Relaxed surfaces of ErNiCu (Imma)

Miller indices refer to the conventional cell with roughly a = 5.1 Å, b = 5.2 Å, c = 7.2 Å. A slab's termination, or an adsorbate's site, needn't be the most stable one. Unless it was free, the lattice is the bulk crystal's, which may come from another functional.

A (211) slab (16 Cu, 16 Er and 16 Ni atoms), relaxed in RPBE:
48
Lattice="9.0094 0 0 2.8567 9.967 0 0 0 24.0783" pbc="T T F"
Ni 7.592 1.78 8.085
Er 2.884 0.412 8.423
Er 7.845 4.49 8.366
Er 4.432 5.355 8.491
Cu 5.298 2.46 8.726
Cu 6.662 7.38 8.772
Cu 0.841 2.491 8.864
Cu 2.237 7.404 8.896
Er 9.066 9.448 8.859
Ni 0.113 0.081 9.023
Ni 1.558 5.035 9.063
Ni 3.021 3.135 9.898
Ni 4.425 8.151 9.891
Er 7.459 1.94 10.649
Er 8.818 6.637 10.647
Ni 4.486 1.259 10.809
Cu 6.688 8.798 10.841
Cu 5.243 3.839 10.91
Ni 5.907 6.256 10.901
Cu 9.692 3.813 11.034
Cu 11.121 8.796 10.982
Er 1.495 0.867 11.253
Er 2.909 5.887 11.25
Ni 8.912 9.435 11.903
Ni 7.459 4.495 12.175
Er 3.01 3.096 12.825
Er 4.453 8.043 12.828
Cu 3.822 0.15 13.044
Cu 5.25 5.134 13.096
Cu 8.271 0.124 13.168
Cu 9.683 5.131 13.238
Ni 10.463 7.674 13.177
Ni 9.028 2.704 13.269
Er 6.055 2.023 13.429
Er 7.553 7.293 13.431
Ni 1.484 0.828 14.18
Ni 2.936 5.779 14.187
Ni 5.804 8.894 15.015
Ni 4.392 3.882 15.055
Cu 3.663 1.471 15.214
Er 7.305 4.482 15.219
Cu 5.125 6.526 15.182
Cu 9.708 6.55 15.307
Cu 8.216 1.502 15.352
Er 2.929 8.575 15.587
Er 1.62 3.551 15.655
Er 8.526 9.44 15.713
Ni 5.922 2.183 15.994

A (211) slab with Cl added as an adsorbate (1 Cl, 16 Cu, 16 Er and 16 Ni atoms), relaxed in RPBE with the first 25 atoms held:
49
Lattice="9.0094 0 0 2.8567 9.967 0 0 0 24.0783" pbc="T T F"
Ni 7.592 1.78 6.835
Er 7.845 4.49 7.116
Er 2.884 0.412 7.173
Er 4.432 5.355 7.241
Cu 5.298 2.46 7.476
Cu 6.662 7.38 7.522
Cu 0.841 2.491 7.614
Cu 2.237 7.404 7.646
Er 9.066 9.448 7.609
Ni 0.113 0.081 7.773
Ni 1.558 5.035 7.813
Ni 3.021 3.135 8.648
Ni 4.425 8.151 8.641
Er 7.459 1.94 9.399
Er 8.818 6.637 9.397
Ni 4.486 1.259 9.559
Cu 6.688 8.798 9.591
Cu 5.243 3.839 9.66
Ni 5.907 6.256 9.651
Cu 11.121 8.796 9.732
Cu 9.692 3.813 9.784
Er 1.495 0.867 10.003
Er 2.909 5.887 10
Ni 8.912 9.435 10.653
Ni 7.459 4.495 10.925
Er 4.378 8.085 11.635
Cu 3.812 0.17 11.807
Cu 5.212 5.129 11.832
Cu 8.215 0.112 11.902
Ni 8.893 2.607 11.906
Cu 9.651 5.195 11.929
Ni 10.372 7.695 11.887
Er 5.928 2.175 12.107
Er 2.658 3.189 12.071
Er 7.433 7.184 12.129
Ni 1.469 0.694 12.882
Ni 2.968 5.93 12.962
Ni 5.844 8.869 13.765
Ni 4.585 3.938 13.902
Cu 8.23 1.352 14.028
Er 7.683 4.34 13.978
Cu 5.235 6.461 13.966
Cu 9.754 6.588 13.998
Cu 3.695 1.473 14.055
Er 8.757 9.42 14.068
Ni 6.033 2.165 14.693
Er 3.133 8.454 14.657
Er 2.656 4.905 15.352
Cl 3.189 6.977 16.959

A (211) slab with Cl added as an adsorbate (1 Cl, 16 Cu, 16 Er and 16 Ni atoms), relaxed in RPBE with the first 25 atoms held:
49
Lattice="9.0094 0 0 2.8567 9.967 0 0 0 24.0783" pbc="T T F"
Ni 7.592 1.78 6.835
Er 7.845 4.49 7.116
Er 2.884 0.412 7.173
Er 4.432 5.355 7.241
Cu 5.298 2.46 7.476
Cu 6.662 7.38 7.522
Cu 0.841 2.491 7.614
Cu 2.237 7.404 7.646
Er 9.066 9.448 7.609
Ni 0.113 0.081 7.773
Ni 1.558 5.035 7.813
Ni 3.021 3.135 8.648
Ni 4.425 8.151 8.641
Er 7.459 1.94 9.399
Er 8.818 6.637 9.397
Ni 4.486 1.259 9.559
Cu 6.688 8.798 9.591
Cu 5.243 3.839 9.66
Ni 5.907 6.256 9.651
Cu 11.121 8.796 9.732
Cu 9.692 3.813 9.784
Er 1.495 0.867 10.003
Er 2.909 5.887 10
Ni 8.912 9.435 10.653
Ni 7.459 4.495 10.925
Er 3.034 3.091 11.564
Er 4.457 8.042 11.606
Cu 3.798 0.156 11.789
Cu 5.254 5.143 11.843
Cu 8.289 0.105 11.945
Ni 9.054 2.698 11.991
Cu 9.703 5.122 11.952
Ni 10.474 7.675 11.959
Er 6.058 1.967 12.19
Er 7.604 7.375 12.225
Ni 1.499 0.831 12.94
Ni 2.942 5.777 12.934
Ni 4.383 3.878 13.79
Ni 5.825 8.907 13.796
Er 7.322 4.492 13.892
Cu 5.127 6.539 13.934
Cu 3.698 1.449 13.973
Cu 9.696 6.457 14.012
Cu 8.231 1.553 14.066
Er 1.623 3.507 14.391
Er 2.958 8.581 14.457
Ni 5.939 2.218 14.727
Er 8.616 9.466 14.709
Cl 10.358 8.717 16.636

A (211) slab with OH added as an adsorbate (16 Cu, 16 Er, 1 H, 16 Ni and 1 O atoms), relaxed in RPBE with the first 25 atoms held:
50
Lattice="9.0094 0 0 2.8567 9.967 0 0 0 24.0783" pbc="T T F"
Ni 7.592 1.78 6.835
Er 7.845 4.49 7.116
Er 2.884 0.412 7.173
Er 4.432 5.355 7.241
Cu 5.298 2.46 7.476
Cu 6.662 7.38 7.522
Cu 0.841 2.491 7.614
Cu 2.237 7.404 7.646
Er 9.066 9.448 7.609
Ni 0.113 0.081 7.773
Ni 1.558 5.035 7.813
Ni 3.021 3.135 8.648
Ni 4.425 8.151 8.641
Er 7.459 1.94 9.399
Er 8.818 6.637 9.397
Ni 4.486 1.259 9.559
Cu 6.688 8.798 9.591
Cu 5.243 3.839 9.66
Ni 5.907 6.256 9.651
Cu 11.121 8.796 9.732
Cu 9.692 3.813 9.784
Er 1.495 0.867 10.003
Er 2.909 5.887 10
Ni 8.912 9.435 10.653
Ni 7.459 4.495 10.925
Er 3.033 3.088 11.564
Er 4.454 8.043 11.603
Cu 3.796 0.155 11.793
Cu 5.254 5.143 11.84
Cu 9.701 5.114 11.941
Cu 8.28 0.106 11.965
Ni 9.059 2.689 11.973
Ni 10.464 7.676 11.959
Er 6.06 1.977 12.194
Er 7.596 7.365 12.225
Ni 1.5 0.825 12.944
Ni 2.941 5.776 12.938
Ni 4.387 3.882 13.792
Ni 5.816 8.9 13.801
Er 7.324 4.493 13.917
Cu 5.134 6.524 13.94
Cu 3.695 1.45 13.982
Cu 9.692 6.422 14.008
Cu 8.254 1.621 14.068
Er 1.635 3.524 14.397
Er 2.925 8.496 14.446
Ni 5.931 2.224 14.738
Er 8.668 9.462 14.684
O 10.409 8.989 16.023
H 10.62 9.744 16.602
